Relaxed structures from a DFT study of the aqueous cleavage of the In-P bond of In(OH)2(H2O)-PH2 (a cluster model of InP) by H2SO4; 3 further explicit waters, its parts already together

They can include metastable forms and fragments. Learned potentials proposed many of the starting structures.

The reactants' complex (14 H, 1 In, 10 O, 1 P and 1 S atoms, singlet), relaxed in B3LYP-D4 in a continuum of water:
27
pbc="F F F"
O 1.711 -1.159 1.755
In 1.41 -0.84 -0.519
O 0.115 -0.209 -2.298
O 1.106 1.22 0.123
P 3.479 -1.791 -1.524
O -2.534 0.759 3.383
S -1.459 0.373 2.466
O -0.661 1.562 2.048
O -0.546 -0.628 3.089
O -2.046 -0.255 1.222
O -2.052 0.943 -1.215
O -0.132 2.886 -1.564
O -0.458 -1.932 0
H 2.416 -0.598 2.117
H -0.104 -0.965 -2.868
H 0.469 1.319 0.898
H -0.757 0.163 -1.98
H 2.776 -2.282 -2.658
H 3.347 -3.002 -0.789
H -1.108 -1.326 0.488
H 0.748 1.848 -0.568
H -2.113 0.576 -0.295
H -2.936 0.857 -1.602
H -0.299 3.732 -1.123
H -0.967 2.372 -1.471
H 0.887 -0.947 2.286
H -0.292 -2.678 0.6

The products' complex (14 H, 1 In, 10 O, 1 P and 1 S atoms, singlet), relaxed in B3LYP-D4 in a continuum of water:
27
pbc="F F F"
O 1.692 -1.999 -0.439
In 0.27 -0.931 0.905
O 0.421 -2.103 2.585
O -1.298 -2.198 -0.141
P 0.724 3.467 0.867
O -0.944 1.88 -2.436
S -1.23 0.823 -1.474
O -1.599 -0.454 -2.157
O -2.289 1.201 -0.512
O 0.042 0.544 -0.677
O 1.899 0.472 1.564
O -1.363 0.327 1.847
O 0.633 -1.964 -2.857
H 1.36 -1.983 -1.392
H 0.804 -2.961 2.349
H -2.089 -2.351 0.402
H -1.6 -1.707 -0.951
H 0.849 3.851 -0.491
H 0.922 4.762 1.409
H 2.577 -1.599 -0.448
H -0.161 -1.394 -2.729
H -0.691 3.499 0.904
H 1.646 1.422 1.445
H -1.868 0.728 1.088
H -2.003 -0.192 2.361
H 1.169 -1.51 -3.525
H 2.127 0.371 2.504

An intermediate (14 H, 1 In, 10 O, 1 P and 1 S atoms, singlet), relaxed in B3LYP-D4 in a continuum of water:
27
pbc="F F F"
O -1.089 0.708 -2.035
In -0.176 1.631 -0.145
O 1.506 0.263 -0.298
O 0.523 1.899 2.072
P -0.308 4.037 -0.783
O -3.024 -0.694 2.471
S -1.724 -0.666 1.808
O -1.45 -1.911 1.061
O -0.622 -0.42 2.784
O -1.732 0.496 0.819
O 1.863 -1.18 1.904
O -1.268 -1.915 -1.615
O 1.361 -1.519 -2.261
H -0.541 0.849 -2.824
H 1.675 -0.284 0.528
H 1.489 1.891 2.176
H 0.446 -1.847 -2.1
H 0.981 4.32 -0.252
H 0.173 3.789 -2.098
H 1.469 -0.39 -1.06
H 0.189 1.089 2.535
H 0.969 -1.049 2.301
H 1.919 -2.126 1.704
H -1.971 -2.452 -2.008
H -1.389 -1.96 -0.63
H -1.212 -0.28 -1.953
H 1.942 -2.279 -2.099

An intermediate (14 H, 1 In, 10 O, 1 P and 1 S atoms, singlet), relaxed in B3LYP-D4 in a continuum of water:
27
pbc="F F F"
O -1.841 -0.35 -0.953
In 0.026 -0.517 0.272
O -0.286 1.617 0.871
O 0.601 -2.412 -0.406
P -1.319 -1.178 2.47
O -1.415 3.161 -0.884
S -1.167 2.833 -2.324
O 0.29 2.537 -2.496
O -1.571 3.951 -3.183
O -1.943 1.599 -2.667
O 1.985 -0.237 1.404
O 3.102 -2.454 0.47
O 1.163 0.308 -1.463
H -2.652 -0.276 -0.423
H 0.545 2.05 1.125
H 2.177 -2.603 0.111
H -0.721 2.22 0.178
H -1.38 -2.55 2.772
H -0.824 -0.627 3.666
H 0.818 1.167 -1.873
H 0.03 -3.094 -0.021
H 2.549 -1.04 1.198
H 1.884 -0.213 2.369
H 3.262 -3.177 1.095
H -2.673 -0.8 2.502
H -1.874 0.416 -1.62
H 1.236 -0.332 -2.19

An intermediate (14 H, 1 In, 10 O, 1 P and 1 S atoms, singlet), relaxed in B3LYP-D4 in a continuum of water:
27
pbc="F F F"
O -1.256 2.245 -0.877
In 0.14 0.779 0.168
O 1.921 1.824 -0.141
O 1.164 -1.046 0.955
P -0.435 1.695 2.583
O -3.091 0.392 -1.476
S -2.659 -0.822 -0.743
O -1.858 -1.696 -1.651
O -3.78 -1.547 -0.155
O -1.728 -0.376 0.379
O 0.327 -0.144 -1.923
O 3.617 -0.217 0.178
O 0.13 -3.147 -0.347
H -0.857 2.655 -1.663
H 1.93 2.209 -1.031
H 0.826 -1.868 0.495
H 2.129 -0.952 0.736
H -0.784 0.715 3.53
H -1.53 2.575 2.645
H -2.023 1.699 -1.207
H -0.247 -3.818 0.242
H 0.57 2.416 3.251
H -0.397 -0.815 -2.032
H 4.258 -0.02 0.878
H 3.115 0.634 0.025
H -0.643 -2.738 -0.802
H 1.163 -0.631 -2.019
